Relaxed surfaces of ThGeS4 (I41/a)

Miller indices refer to the conventional cell with roughly a = 6.2 Å, c = 13.7 Å. A slab's termination, or an adsorbate's site, needn't be the most stable one. Unless it was free, the lattice is the bulk crystal's, which may come from another functional.

A (112) slab (6 Ge, 24 S and 6 Th atoms), relaxed in r2SCAN+rVV10:
36
Lattice="8.2267 0 0 0 8.7839 0 0 0 28.6215" pbc="T T F"
S 0.534 6.07 8.712
S 0.247 4.018 8.985
S 5.779 0.63 9.36
Ge 1.948 1.094 10.013
S 4.924 5.781 9.959
S 3.449 2.783 10.7
Th 6.232 3.227 10.679
Th 2.134 5.201 10.718
Ge 5.094 7.907 10.738
S 2.879 8.006 11.408
S 0.23 1.755 11.558
S 7.801 5.337 12.022
S 6.019 8.108 12.769
S 5.827 2.931 13.396
S 3.064 5.068 13.417
S 2.635 1.393 14.088
Th 7.939 1.139 14.192
Ge 7.909 5.553 14.209
Ge 3.854 3.231 14.412
Th 3.825 7.645 14.43
S 0.902 7.391 14.534
S 0.473 3.716 15.204
S 5.937 5.853 15.226
S 5.745 0.676 15.853
S 3.963 3.446 16.599
S 3.307 7.029 17.063
S 0.658 0.777 17.213
Ge 6.67 0.877 17.884
Th 1.403 3.583 17.904
Th 5.532 5.557 17.943
S 0.088 6.001 17.922
Ge 1.589 7.69 18.608
S 6.84 3.003 18.662
S 5.985 8.153 19.262
S 3.29 4.766 19.636
S 3.004 2.714 19.909

A (100) slab (8 Ge, 32 S and 8 Th atoms), relaxed in r2SCAN+rVV10:
48
Lattice="6.2111 0 0 0 13.9124 0 0 0 27.9921" pbc="T T F"
S 2.884 0.053 7.633
S 5.99 13.86 7.633
S 5.871 3.655 8.112
S 2.765 10.257 8.112
Th 1.315 1.531 9.128
Th 4.421 12.381 9.128
S 2.792 4.142 10.022
Ge 4.999 4.276 9.963
Ge 1.894 9.637 9.963
S 5.898 9.771 10.022
S 3.576 0.647 10.756
S 5.757 6.231 10.818
S 2.651 7.682 10.818
S 0.47 13.265 10.756
S 6.115 2.909 11.474
S 3.009 11.003 11.474
Th 1.642 5.284 12.374
Th 4.747 8.629 12.374
Ge 4.462 1.657 12.484
Ge 1.357 12.255 12.484
S 2.914 2.917 13.448
S 6.02 10.996 13.448
S 5.628 0.548 14.04
S 3.688 6.408 13.952
S 0.583 7.504 13.952
S 2.523 13.364 14.04
S 0.191 4.039 14.544
S 3.297 9.873 14.544
Ge 4.854 5.299 15.508
Ge 1.749 8.614 15.508
Th 1.464 1.673 15.618
Th 4.57 12.24 15.618
S 3.202 4.047 16.518
S 0.096 9.866 16.518
S 3.56 0.726 17.174
S 5.741 6.309 17.237
S 2.635 7.604 17.237
S 0.454 13.187 17.174
Ge 4.317 2.681 18.029
S 0.313 2.815 17.97
S 3.419 11.098 17.97
Ge 1.212 11.232 18.029
Th 1.79 5.425 18.864
Th 4.896 8.487 18.864
S 3.446 3.301 19.88
S 0.34 10.612 19.88
S 0.221 6.903 20.359
S 3.327 7.009 20.359

A (213) slab (10 Ge, 40 S and 10 Th atoms), relaxed in r2SCAN+rVV10 with the first 30 atoms held:
60
Lattice="8.2267 0 0 2.3447 13.6892 0 0 0 29.7127" pbc="T T F"
Th 6.17 3.17 12.176
S 3.268 2.751 12.38
S 8.162 7.279 12.371
S 8.291 1.175 12.576
S 4.959 5.704 12.567
Th 2.057 5.284 12.771
S 5.369 9.436 12.944
S 8.535 12.406 13.203
Ge 6.17 7.398 13.367
Ge 2.057 9.511 13.963
S 7.918 4.503 14.127
S 2.858 7.473 14.386
Th 6.17 11.625 14.558
S 5.818 2.045 14.754
S 3.268 11.205 14.763
S 2.614 0.469 14.95
S 8.291 9.63 14.959
Th 7.939 0.049 15.154
S 3.024 4.201 15.327
S 6.19 7.171 15.586
Ge 3.825 2.163 15.75
Ge 7.939 4.277 16.346
S 7.918 12.957 16.509
S 0.513 2.238 16.769
Th 3.825 6.39 16.941
S 9.15 5.97 17.146
S 5.818 10.499 17.137
S 5.946 4.395 17.342
S 2.614 8.924 17.333
Th 7.939 8.504 17.537
S 3.432 11.235 8.089
S 6.368 8.837 8.292
Ge 3.813 7.062 8.391
S 2.756 9.333 8.525
S 2.183 6.535 9.9
S 5.764 7.608 9.879
S 7.524 11.265 9.877
Th 8.623 8.674 10.103
S 5.575 1.133 10.275
Th 4.82 10.348 10.316
Ge 1.515 1.986 10.949
S 8.456 4.082 10.9
Ge 7.466 12.999 11.338
S 2.202 9.917 11.749
S 5.284 12.665 11.88
S 2.943 12.698 17.832
S 3.68 1.757 17.964
Ge 8.987 12.365 18.375
S 5.652 7.592 18.813
Ge 4.367 9.689 18.763
Th 1.062 1.326 19.396
S 8.534 10.541 19.438
Th 5.486 3 19.61
S 6.585 0.409 19.836
S 8.345 4.066 19.834
S 3.699 5.139 19.813
S 3.126 2.341 21.188
Ge 2.069 4.613 21.321
S 7.741 2.838 21.421
S 2.45 0.44 21.623
